Relaxed structures: PtPd3

In PtPd3, every Pd atom was replaced by Cu or Rh. Each began in the structure of PtPd3, and the atoms and the lattice relaxed within its symmetry.

PtPd3 (Cmmm), relaxed in r2SCAN (VASP):
{"group": "Cmmm", "cell": {"a": 5.534, "b": 7.828, "c": 2.775}, "sites": [["Pd", "2a", 0, 0, 0], ["Pd", "4f", 0.25, 0.25, 0.5], ["Pt", "2b", 0, 0.5, 0]]}

PtPd3 (Cmmm), relaxed in optPBE-vdW (VASP):
{"group": "Cmmm", "cell": {"a": 5.598, "b": 7.915, "c": 2.805}, "sites": [["Pd", "2a", 0, 0, 0], ["Pd", "4f", 0.25, 0.25, 0.5], ["Pt", "2b", 0, 0.5, 0]]}

PtPd3 (Cmmm), relaxed in LDA (GPAW):
{"group": "Cmmm", "cell": {"a": 5.453, "b": 7.686, "c": 2.726}, "sites": [["Pd", "2a", 0, 0, 0], ["Pd", "4f", 0.25, 0.25, 0.5], ["Pt", "2b", 0, 0.5, 0]]}

PtCu3 (Cmmm), relaxed in r2SCAN (VASP):
{"group": "Cmmm", "cell": {"a": 5.249, "b": 7.036, "c": 2.738}, "sites": [["Cu", "2a", 0, 0, 0], ["Cu", "4f", 0.25, 0.25, 0.5], ["Pt", "2b", 0, 0.5, 0]]}

PtCu3 (Cmmm), relaxed in PBEsol (VASP):
{"group": "Cmmm", "cell": {"a": 5.223, "b": 7.022, "c": 2.715}, "sites": [["Cu", "2a", 0, 0, 0], ["Cu", "4f", 0.25, 0.25, 0.5], ["Pt", "2b", 0, 0.5, 0]]}

PtCu3 (Cmmm), relaxed in optPBE-vdW (VASP):
{"group": "Cmmm", "cell": {"a": 5.325, "b": 7.172, "c": 2.777}, "sites": [["Cu", "2a", 0, 0, 0], ["Cu", "4f", 0.25, 0.25, 0.5], ["Pt", "2b", 0, 0.5, 0]]}

PtCu3 (Cmmm), relaxed in LDA (GPAW):
{"group": "Cmmm", "cell": {"a": 5.17, "b": 6.946, "c": 2.688}, "sites": [["Cu", "2a", 0, 0, 0], ["Cu", "4f", 0.25, 0.25, 0.5], ["Pt", "2b", 0, 0.5, 0]]}

PtRh3 (Cmmm), relaxed in r2SCAN (VASP):
{"group": "Cmmm", "cell": {"a": 5.429, "b": 7.679, "c": 2.718}, "sites": [["Pt", "2b", 0, 0.5, 0], ["Rh", "2a", 0, 0, 0], ["Rh", "4f", 0.25, 0.25, 0.5]]}

PtRh3 (Cmmm), relaxed in PBEsol (VASP):
{"group": "Cmmm", "cell": {"a": 5.392, "b": 7.625, "c": 2.7}, "sites": [["Pt", "2b", 0, 0.5, 0], ["Rh", "2a", 0, 0, 0], ["Rh", "4f", 0.25, 0.25, 0.5]]}

PtRh3 (Cmmm), relaxed in optPBE-vdW (VASP):
{"group": "Cmmm", "cell": {"a": 5.485, "b": 7.756, "c": 2.747}, "sites": [["Pt", "2b", 0, 0.5, 0], ["Rh", "2a", 0, 0, 0], ["Rh", "4f", 0.25, 0.25, 0.5]]}

PtRh3 (Cmmm), relaxed in LDA (GPAW):
{"group": "Cmmm", "cell": {"a": 5.364, "b": 7.584, "c": 2.685}, "sites": [["Pt", "2b", 0, 0.5, 0], ["Rh", "2a", 0, 0, 0], ["Rh", "4f", 0.25, 0.25, 0.5]]}

PtRh3 (Cmmm), held on the lattice of PtPd3, relaxed in r2SCAN (VASP):
{"group": "Cmmm", "cell": {"a": 5.534, "b": 7.828, "c": 2.775}, "sites": [["Pt", "2b", 0, 0.5, 0], ["Rh", "2a", 0, 0, 0], ["Rh", "4f", 0.25, 0.25, 0.5]]}

PtRh3 (Cmmm), held on the lattice of PtPd3, relaxed in PBEsol (VASP):
{"group": "Cmmm", "cell": {"a": 5.491, "b": 7.746, "c": 2.748}, "sites": [["Pt", "2b", 0, 0.5, 0], ["Rh", "2a", 0, 0, 0], ["Rh", "4f", 0.25, 0.25, 0.5]]}

PtRh3 (Cmmm), held on the lattice of PtPd3, relaxed in optPBE-vdW (VASP):
{"group": "Cmmm", "cell": {"a": 5.598, "b": 7.915, "c": 2.805}, "sites": [["Pt", "2b", 0, 0.5, 0], ["Rh", "2a", 0, 0, 0], ["Rh", "4f", 0.25, 0.25, 0.5]]}

PtRh3 (Cmmm), held on the lattice of PtPd3, relaxed in LDA (GPAW):
{"group": "Cmmm", "cell": {"a": 5.453, "b": 7.686, "c": 2.726}, "sites": [["Pt", "2b", 0, 0.5, 0], ["Rh", "2a", 0, 0, 0], ["Rh", "4f", 0.25, 0.25, 0.5]]}
